Relaxed surfaces of CsSb9Te7Nb8Hf8Si16 (Cm)

Miller indices refer to the conventional cell with roughly a = 10.3 Å, b = 10.3 Å, c = 21.2 Å, beta = 97.2°. A slab's termination, or an adsorbate's site, needn't be the most stable one. Unless it was free, the lattice is the bulk crystal's, which may come from another functional.

A (111) slab (2 Cs, 16 Hf, 16 Nb, 18 Sb, 32 Si and 14 Te atoms), relaxed in r2SCAN+rVV10 with the first 41 atoms held:
98
Lattice="7.2803 0 0 -1.8517 22.9645 0 0 0 29.8224" pbc="T T F"
Hf -0.001 7.144 12.714
Hf 3.639 7.128 12.707
Nb 1.79 21.002 12.734
Nb 5.426 21.008 12.735
Nb 1.816 2.704 12.777
Nb 5.463 2.705 12.777
Hf 3.623 16.537 12.774
Hf -0.044 16.561 12.781
Si -0.001 4.52 13.561
Si 3.64 4.517 13.561
Si 1.788 18.441 13.593
Si 5.432 18.449 13.618
Te 1.82 14.538 13.935
Te 5.403 14.544 13.938
Sb -0.001 0.881 13.966
Sb 3.64 0.873 13.963
Cs 3.645 11.152 14.457
Sb -0.052 21.401 14.87
Sb 3.628 21.4 14.87
Te 1.818 7.729 14.952
Te 5.461 7.728 14.953
Si 1.819 3.796 15.231
Si 5.46 3.797 15.23
Si -0.046 17.712 15.275
Si 3.623 17.708 15.288
Nb 1.816 1.258 16.11
Nb 5.463 1.259 16.111
Hf 0 5.696 16.054
Hf 3.639 5.696 16.054
Hf -0.041 15.08 16.135
Hf 1.787 19.564 16.077
Nb 5.427 19.553 16.076
Nb 3.621 15.187 16.179
Si 0 3.073 16.9
Si 3.639 3.07 16.898
Si 5.422 17.001 16.948
Si 1.8 16.984 16.96
Te 1.82 13.119 17.225
Sb 5.39 13.143 17.222
Sb 1.788 22.395 17.306
Sb 5.427 22.389 17.304
Te 1.819 9.91 7.696
Sb 1.633 1.459 8.049
Si 5.463 6.499 8.591
Si 1.82 6.441 8.669
Si 3.684 20.549 8.718
Si -0.08 20.501 8.76
Hf 1.713 22.462 9.315
Hf 0.133 8.415 9.371
Hf 3.506 8.401 9.367
Nb -1.764 22.389 9.449
Nb 1.783 4.054 9.544
Nb 5.503 4.164 9.588
Hf -0.023 17.989 9.648
Nb 3.609 18.136 9.704
Si 0.015 5.888 10.246
Si 3.636 5.862 10.227
Si 1.804 19.937 10.279
Si 5.423 19.915 10.312
Te 1.836 15.988 10.413
Sb -0.048 2.199 10.517
Sb 3.679 2.262 10.511
Sb 5.376 16.084 10.473
Te 5.457 9.231 11.36
Sb 3.61 22.82 11.492
Te 1.821 9.155 11.585
Sb -0.028 22.844 11.56
Si 1.818 5.202 11.915
Si 5.465 5.223 11.92
Si -0.032 19.203 12.002
Si 3.603 19.19 11.998
Te 5.461 6.293 18.232
Sb 3.631 19.997 18.316
Sb -0.056 19.985 18.383
Si 5.457 2.298 18.542
Te 1.82 6.219 18.52
Si 3.587 16.322 18.507
Si 1.82 2.325 18.643
Si -0.038 16.348 18.678
Nb 1.824 18.132 19.309
Hf -0.106 4.216 19.402
Hf 3.746 4.215 19.399
Hf 3.569 13.718 19.402
Nb 5.38 18.11 19.362
Nb 3.607 22.742 19.394
Nb -0.038 22.755 19.399
Hf 0.028 13.744 19.488
Si -0.017 1.582 20.107
Si 3.655 1.586 20.114
Cs 5.481 9.787 20.146
Si 5.291 15.641 20.114
Si 1.864 15.692 20.147
Te 1.803 11.817 20.709
Sb 1.789 20.832 20.778
Sb 5.406 20.858 20.764
Sb 3.591 17.451 21.54
Te 5.465 4.601 21.614
Te 5.492 13.518 21.69

A (111) slab (2 Cs, 16 Hf, 16 Nb, 18 Sb, 32 Si and 14 Te atoms), relaxed in r2SCAN+rVV10 with the first 41 atoms held:
98
Lattice="7.2803 0 0 -1.8517 22.9645 0 0 0 29.8228" pbc="T T F"
Hf -0.001 7.144 12.714
Hf 3.639 7.128 12.707
Nb 1.79 21.002 12.734
Nb 5.426 21.008 12.736
Nb 1.816 2.704 12.777
Nb 5.463 2.705 12.777
Hf 3.623 16.537 12.774
Hf -0.044 16.561 12.782
Si -0.001 4.52 13.561
Si 3.64 4.517 13.561
Si 1.788 18.441 13.593
Si 5.432 18.449 13.618
Te 1.82 14.538 13.936
Te 5.403 14.544 13.938
Sb -0.001 0.881 13.967
Sb 3.64 0.873 13.963
Cs 3.645 11.152 14.458
Sb -0.052 21.401 14.87
Sb 3.628 21.4 14.87
Te 1.818 7.729 14.952
Te 5.461 7.728 14.953
Si 1.819 3.796 15.231
Si 5.46 3.797 15.23
Si -0.046 17.712 15.276
Si 3.623 17.708 15.288
Nb 1.816 1.258 16.111
Nb 5.463 1.259 16.111
Hf 0 5.696 16.054
Hf 3.639 5.696 16.054
Hf -0.041 15.08 16.136
Hf 1.787 19.564 16.078
Nb 5.427 19.553 16.077
Nb 3.621 15.187 16.18
Si 0 3.073 16.9
Si 3.639 3.07 16.898
Si 5.422 17.001 16.948
Si 1.8 16.984 16.961
Te 1.82 13.119 17.225
Sb 5.39 13.143 17.222
Sb 1.788 22.395 17.306
Sb 5.427 22.389 17.304
Te 1.817 9.808 7.637
Sb 5.644 1.478 8.054
Si 5.47 6.537 8.586
Si 1.806 6.421 8.704
Si -0.102 20.593 8.689
Si 3.675 20.482 8.785
Hf 1.866 22.465 9.32
Hf 0.114 8.415 9.391
Hf 3.515 8.388 9.382
Nb 5.515 4.118 9.505
Nb 5.352 22.395 9.456
Nb 1.75 4.096 9.599
Hf -0.029 18.043 9.601
Nb 3.619 18.086 9.754
Si 3.649 5.848 10.228
Si -0.018 5.892 10.251
Si 1.792 19.936 10.277
Si 5.437 19.913 10.314
Te 1.807 15.993 10.411
Sb 3.632 2.277 10.515
Sb 5.417 16.081 10.482
Sb 0.006 2.202 10.557
Te 5.45 9.254 11.369
Sb -0.03 22.827 11.493
Te 1.82 9.159 11.589
Sb 3.601 22.842 11.564
Si 1.813 5.208 11.922
Si 5.463 5.215 11.905
Si -0.029 19.193 11.995
Si 3.605 19.206 12.002
Te 5.46 6.293 18.231
Sb -0.052 19.994 18.326
Sb 3.634 19.988 18.374
Si 5.46 2.298 18.547
Te 1.819 6.22 18.523
Si -0.012 16.333 18.511
Si 1.821 2.322 18.635
Si 3.619 16.34 18.652
Nb 1.767 18.129 19.31
Hf -0.106 4.216 19.401
Hf 3.745 4.215 19.398
Hf -0.009 13.733 19.409
Nb 5.462 18.111 19.359
Nb -0.036 22.746 19.4
Nb 3.61 22.752 19.396
Hf 3.547 13.732 19.456
Si -0.014 1.583 20.111
Si 3.653 1.588 20.116
Si 5.533 15.635 20.102
Si 1.706 15.698 20.132
Cs 5.419 9.771 20.198
Te 1.724 11.834 20.719
Sb 1.79 20.838 20.779
Sb 5.427 20.86 20.764
Sb -0.026 17.437 21.533
Te 5.465 4.604 21.613
Te 5.325 13.51 21.687

A (10-1) slab (3 Cs, 24 Hf, 24 Nb, 27 Sb, 48 Si and 21 Te atoms), relaxed in r2SCAN+rVV10 with the first 49 atoms held:
147
Lattice="10.2959 0 0 0 22.4257 0 0 0 29.9448" pbc="T T F"
Nb 2.579 3.791 13.027
Nb 7.717 3.791 13.027
Sb 0 2.661 13.439
Sb 5.148 2.664 13.437
Hf 0 17.48 13.453
Nb 5.148 17.577 13.455
Si 1.288 6.088 13.562
Si 3.862 6.089 13.559
Si 6.434 6.089 13.559
Si 9.008 6.088 13.562
Te 0 9.817 13.573
Te 5.148 9.817 13.569
Te 2.614 16.18 13.949
Te 7.682 16.18 13.949
Si 1.297 19.846 13.968
Si 8.999 19.846 13.968
Si 3.863 19.86 13.966
Si 6.433 19.86 13.966
Sb 2.602 0.893 14.083
Sb 7.694 0.893 14.083
Hf 2.574 8.476 14.059
Hf 7.722 8.476 14.059
Hf 0 22.186 14.494
Nb 5.148 22.183 14.494
Cs 5.148 13.467 14.989
Nb 0 4.674 15.449
Nb 5.148 4.669 15.441
Sb 2.573 3.536 15.859
Sb 7.723 3.536 15.859
Hf 2.591 18.345 15.9
Hf 7.705 18.345 15.9
Si 1.286 6.971 15.978
Si 3.861 6.967 15.977
Si 6.435 6.967 15.977
Si 9.01 6.971 15.978
Te 2.573 10.697 15.989
Te 7.723 10.697 15.989
Sb 5.148 17.061 16.306
Te 0 17.07 16.408
Si 1.289 20.74 16.413
Si 3.86 20.749 16.396
Si 6.436 20.749 16.396
Si 9.007 20.74 16.413
Sb 0 1.784 16.525
Sb 5.148 1.766 16.475
Hf 5.148 9.341 16.483
Hf 0 9.357 16.478
Nb 2.572 0.633 16.918
Nb 7.724 0.633 16.918
Sb 0 1.827 7.805
Sb 5.148 1.102 8.262
Te 2.528 15.028 8.323
Te 7.768 15.028 8.323
Nb 2.592 2.135 8.374
Nb 7.704 2.135 8.374
Te 5.148 7.776 8.586
Te 0 7.864 8.599
Si 1.307 4.323 8.798
Si 3.849 4.298 8.783
Si 6.447 4.298 8.783
Si 8.989 4.323 8.798
Hf 5.148 15.915 8.893
Nb 0 16.025 8.963
Sb 2.48 21.525 9.055
Sb 7.816 21.525 9.055
Si 1.282 18.232 9.213
Si 3.846 18.234 9.212
Si 6.45 18.234 9.212
Si 9.013 18.232 9.213
Hf 2.576 6.691 9.273
Hf 7.72 6.691 9.273
Hf 5.148 20.563 9.622
Cs 0 11.706 9.741
Nb 0 20.446 9.755
Nb 0 2.917 10.647
Nb 5.148 2.905 10.655
Sb 2.567 1.697 11.028
Sb 7.729 1.697 11.028
Si 3.85 5.187 11.145
Si 6.446 5.187 11.145
Te 2.574 8.924 11.131
Te 7.722 8.924 11.131
Hf 2.571 16.627 11.05
Hf 7.725 16.627 11.05
Si 1.288 5.192 11.167
Si 9.008 5.192 11.167
Sb 0 15.232 11.519
Sb 0 0.058 11.578
Sb 5.148 0.072 11.637
Hf 0 7.599 11.593
Hf 5.148 7.6 11.579
Te 5.148 15.223 11.568
Si 1.279 19.019 11.578
Si 3.891 19.024 11.553
Si 6.405 19.024 11.553
Si 9.017 19.019 11.578
Nb 2.579 21.313 12.082
Nb 7.717 21.313 12.082
Nb 2.567 5.524 17.856
Nb 7.729 5.524 17.856
Sb 0 4.365 18.301
Sb 5.148 4.377 18.289
Hf 5.148 19.222 18.344
Nb 0 19.381 18.325
Si 1.272 7.802 18.386
Si 3.874 7.798 18.393
Si 6.422 7.798 18.393
Si 9.024 7.802 18.386
Te 0 11.644 18.436
Te 5.148 11.65 18.449
Te 2.468 17.925 18.833
Te 7.828 17.925 18.833
Si 3.854 21.635 18.782
Si 6.442 21.635 18.782
Si 1.298 21.658 18.781
Si 8.998 21.658 18.781
Sb 2.545 2.716 18.917
Sb 7.751 2.716 18.917
Hf 2.576 10.159 18.92
Hf 7.72 10.159 18.92
Nb 0 1.519 19.286
Hf 5.148 1.55 19.351
Cs 0 15.183 20.049
Nb 0 6.319 20.201
Nb 5.148 6.316 20.217
Hf 2.63 20.137 20.621
Hf 7.666 20.137 20.621
Sb 2.565 5.363 20.824
Sb 7.731 5.363 20.824
Si 1.304 8.525 20.76
Si 3.854 8.537 20.77
Si 6.442 8.537 20.77
Si 8.992 8.525 20.76
Si 1.311 0.125 21.139
Si 8.985 0.125 21.139
Hf 0 10.821 21.079
Hf 5.148 10.854 21.083
Si 3.811 0.083 21.193
Si 6.485 0.083 21.193
Te 5.148 18.993 21.351
Sb 0 19.779 21.48
Nb 2.588 2.292 21.571
Nb 7.708 2.292 21.571
Te 2.557 11.862 21.646
Te 7.739 11.862 21.646
Sb 0 3.308 21.652
Sb 5.148 3.42 21.747

A (201) slab (3 Cs, 24 Hf, 24 Nb, 27 Sb, 48 Si and 21 Te atoms), relaxed in r2SCAN+rVV10 with the first 49 atoms held:
147
Lattice="10.2959 0 0 5.148 22.4565 0 0 0 29.9414" pbc="T T F"
Nb 7.724 19.559 13.02
Nb 12.868 19.559 13.02
Sb 5.148 20.709 13.414
Hf 5.148 5.809 13.485
Hf 10.296 5.825 13.491
Sb 10.296 13.597 13.508
Si 6.445 17.233 13.523
Si 9.011 17.245 13.531
Si 11.581 17.245 13.531
Si 14.147 17.233 13.523
Sb 10.296 20.691 13.464
Te 5.148 13.537 13.591
Si 1.286 3.437 13.982
Si 3.86 3.434 13.983
Si 6.436 3.434 13.983
Si 9.01 3.437 13.982
Te 2.573 7.164 13.984
Te 7.723 7.164 13.984
Hf 7.739 14.838 14.028
Hf 12.853 14.838 14.028
Sb 2.575 0.002 14.088
Sb 7.721 0.002 14.088
Nb 5.148 1.135 14.51
Nb 10.296 1.137 14.501
Cs 5.148 9.923 15.01
Hf 5.148 18.679 15.437
Nb 10.296 18.676 15.434
Hf 2.574 4.935 15.906
Hf 7.722 4.935 15.906
Sb 7.75 19.808 15.855
Sb 12.842 19.808 15.855
Te 7.682 12.666 15.97
Te 12.91 12.666 15.97
Si 3.859 16.335 15.966
Si 6.437 16.335 15.966
Si 9.007 16.353 15.96
Si 11.584 16.353 15.96
Si 1.287 2.545 16.395
Si 3.862 2.547 16.398
Si 6.434 2.547 16.398
Si 9.009 2.545 16.395
Te 5.148 6.272 16.402
Te 10.296 6.275 16.399
Hf 10.296 13.979 16.432
Nb 5.148 14.052 16.495
Sb 5.148 21.574 16.505
Sb 10.296 21.578 16.506
Nb 2.579 0.246 16.921
Nb 7.717 0.246 16.921
Sb 10.296 22.375 8.198
Te 2.559 8.347 8.33
Te 7.737 8.347 8.33
Sb 5.148 16.398 8.303
Sb 5.148 22.241 8.294
Nb 7.738 21.24 8.374
Nb 12.854 21.24 8.374
Te 10.296 15.51 8.657
Si 8.953 19.02 8.734
Si 11.639 19.02 8.734
Si 6.454 19.074 8.796
Si 14.138 19.074 8.796
Hf 5.148 7.338 8.891
Hf 10.296 7.311 8.898
Sb 2.565 1.847 9.129
Sb 7.731 1.847 9.129
Si 1.304 5.011 9.206
Si 3.854 5.021 9.197
Si 6.442 5.021 9.197
Si 8.992 5.011 9.206
Hf 7.756 16.651 9.31
Hf 12.836 16.651 9.31
Nb 5.148 2.798 9.741
Nb 10.296 2.804 9.757
Cs 10.296 11.717 9.931
Hf 10.296 20.483 10.581
Nb 5.148 20.457 10.661
Sb 7.694 21.65 11.028
Sb 12.898 21.65 11.028
Hf 2.575 6.638 11.052
Hf 7.721 6.638 11.052
Te 7.703 14.422 11.09
Te 12.889 14.422 11.09
Si 9.012 18.141 11.151
Si 11.58 18.141 11.151
Si 6.454 18.168 11.156
Si 14.138 18.168 11.156
Te 5.148 8.126 11.528
Te 10.296 8.123 11.542
Sb 10.296 0.841 11.648
Si 1.272 4.278 11.578
Si 3.874 4.273 11.57
Si 6.422 4.273 11.57
Si 9.024 4.278 11.578
Hf 5.148 15.788 11.557
Nb 10.296 15.826 11.626
Sb 5.148 0.85 11.66
Nb 2.567 1.998 12.099
Nb 7.729 1.998 12.099
Nb 7.722 17.795 17.851
Nb 12.87 17.795 17.851
Sb 5.148 11.733 18.296
Si 3.877 15.487 18.342
Si 6.419 15.487 18.342
Sb 10.296 18.976 18.29
Hf 5.148 4.05 18.383
Hf 10.296 4.05 18.37
Te 10.296 11.702 18.412
Si 9.024 15.504 18.374
Si 11.568 15.504 18.374
Sb 5.148 18.97 18.357
Si 1.288 1.641 18.786
Si 3.85 1.634 18.808
Si 6.446 1.634 18.808
Si 9.008 1.641 18.786
Te 2.574 5.372 18.836
Te 7.722 5.372 18.836
Hf 7.711 13.099 18.882
Hf 12.881 13.099 18.882
Sb 7.713 20.6 18.915
Sb 12.879 20.6 18.915
Nb 5.148 21.821 19.3
Nb 10.296 21.806 19.288
Cs 10.296 8.176 20.206
Nb 5.148 16.911 20.16
Hf 10.296 17.047 20.302
Hf 2.576 3.133 20.686
Hf 7.72 3.133 20.686
Si 3.87 14.718 20.695
Si 6.426 14.718 20.695
Si 9.014 14.695 20.747
Si 11.578 14.695 20.747
Sb 7.632 17.99 20.873
Sb 12.959 17.99 20.873
Hf 5.148 12.346 20.961
Nb 10.296 12.534 21.012
Si 3.851 0.737 21.168
Si 6.445 0.737 21.168
Si 1.31 0.765 21.151
Si 8.986 0.765 21.151
Te 5.148 4.215 21.377
Te 10.296 4.31 21.363
Te 7.783 11.471 21.568
Te 12.809 11.471 21.568
Nb 7.738 21.03 21.569
Nb 12.854 21.03 21.569
Sb 10.296 20.004 21.678
Sb 5.148 20.73 22.147

A (100) slab (3 Cs, 24 Hf, 24 Nb, 27 Sb, 48 Si and 21 Te atoms), relaxed in r2SCAN+rVV10 with the first 61 atoms held:
147
Lattice="10.2959 0 0 0 21.2328 0 0 0 31.2087" pbc="T T F"
Sb 5.148 0.949 12.654
Sb 0 0.953 12.653
Nb 2.569 2.143 12.802
Nb 7.727 2.143 12.802
Hf 5.148 6.144 13.299
Hf 0 6.16 13.301
Si 1.288 16.974 13.31
Si 3.859 16.958 13.32
Si 6.437 16.958 13.32
Si 9.007 16.974 13.31
Te 2.573 7.576 13.477
Te 7.723 7.576 13.477
Cs 5.148 10.497 13.848
Te 2.614 13.386 14.158
Te 7.682 13.386 14.158
Si 1.286 3.947 14.322
Si 3.86 3.944 14.324
Si 6.436 3.944 14.324
Si 9.01 3.947 14.322
Hf 0 14.77 14.31
Nb 5.148 14.855 14.355
Nb 2.576 18.792 14.827
Nb 7.72 18.792 14.827
Sb 0 20.002 14.948
Sb 5.148 19.996 15.001
Sb 2.575 0.626 15.207
Sb 7.721 0.626 15.207
Nb 0 1.825 15.351
Nb 5.148 1.826 15.36
Si 1.297 16.642 15.845
Si 8.999 16.642 15.845
Hf 2.574 5.843 15.855
Hf 7.722 5.843 15.855
Si 3.863 16.655 15.85
Si 6.433 16.655 15.85
Te 0 7.26 16.03
Te 5.148 7.258 16.033
Sb 5.148 13.097 16.658
Te 0 13.058 16.752
Si 1.287 3.627 16.875
Si 3.862 3.63 16.877
Si 6.434 3.63 16.877
Si 9.009 3.627 16.875
Hf 2.591 14.424 16.881
Hf 7.705 14.424 16.881
Hf 0 18.485 17.38
Nb 5.148 18.482 17.378
Sb 2.602 19.68 17.53
Sb 7.694 19.68 17.53
Sb 0 0.314 17.762
Sb 5.148 0.318 17.761
Nb 2.579 1.508 17.91
Nb 7.717 1.508 17.91
Hf 0 5.509 18.407
Hf 5.148 5.525 18.41
Si 1.289 16.323 18.429
Si 3.86 16.339 18.418
Si 6.436 16.339 18.418
Si 9.007 16.323 18.429
Te 2.575 6.941 18.585
Te 7.721 6.941 18.585
Te 2.56 7.52 7.725
Te 7.736 7.52 7.725
Si 3.853 17.621 8.393
Si 6.443 17.621 8.393
Si 1.244 17.674 8.423
Si 9.052 17.674 8.423
Hf 0 6.612 8.492
Hf 5.148 6.645 8.488
Cs 0 11.183 8.668
Te 2.517 14.339 8.826
Te 7.779 14.339 8.826
Sb 5.148 20.145 9.153
Si 1.305 4.442 9.311
Si 8.991 4.442 9.311
Si 3.848 4.458 9.31
Si 6.448 4.458 9.31
Hf 5.148 15.469 9.271
Nb 0 15.608 9.344
Sb 0 20.449 9.595
Nb 2.576 19.364 9.804
Nb 7.72 19.364 9.804
Sb 2.59 1.344 9.945
Sb 7.706 1.344 9.945
Nb 0 2.411 10.335
Nb 5.148 2.449 10.36
Hf 2.573 6.44 10.746
Hf 7.723 6.44 10.746
Si 1.279 17.306 10.846
Si 3.833 17.266 10.825
Si 6.463 17.266 10.825
Si 9.017 17.306 10.846
Te 0 7.981 10.897
Te 5.148 7.99 10.885
Sb 0 13.712 11.529
Te 5.148 13.662 11.593
Hf 2.554 15.016 11.738
Hf 7.742 15.016 11.738
Si 1.271 4.247 11.784
Si 9.025 4.247 11.784
Si 3.871 4.251 11.789
Si 6.425 4.251 11.789
Hf 5.148 19.16 12.22
Nb 0 19.145 12.28
Sb 2.548 20.398 12.377
Sb 7.748 20.398 12.377
Cs 0 9.792 19.328
Te 2.529 12.652 19.309
Te 7.767 12.652 19.309
Si 1.29 3.284 19.407
Si 3.851 3.285 19.429
Si 6.445 3.285 19.429
Si 9.006 3.284 19.407
Nb 0 14.241 19.432
Hf 5.148 14.155 19.432
Nb 2.568 18.2 19.888
Nb 7.728 18.2 19.888
Sb 5.148 19.416 20.096
Sb 0 19.429 20.195
Sb 2.562 21.151 20.295
Sb 7.734 21.151 20.295
Nb 0 1.188 20.425
Nb 5.148 1.161 20.422
Hf 2.578 5.166 20.905
Hf 7.718 5.166 20.905
Si 1.285 16.075 20.906
Si 3.83 16.104 20.932
Si 6.466 16.104 20.932
Si 9.011 16.075 20.906
Te 0 6.434 21.298
Te 5.148 6.375 21.307
Hf 2.605 13.934 21.745
Hf 7.691 13.934 21.745
Si 3.849 2.939 21.944
Si 6.447 2.939 21.944
Si 1.316 2.958 21.917
Si 8.98 2.958 21.917
Nb 0 17.781 22.311
Hf 5.148 17.932 22.447
Te 5.148 13.092 22.523
Sb 0 13.54 22.538
Nb 2.593 0.889 22.796
Nb 7.703 0.889 22.796
Sb 2.465 18.968 22.826
Sb 7.831 18.968 22.826
Sb 5.148 21.075 23.097
Sb 0 0.711 23.413
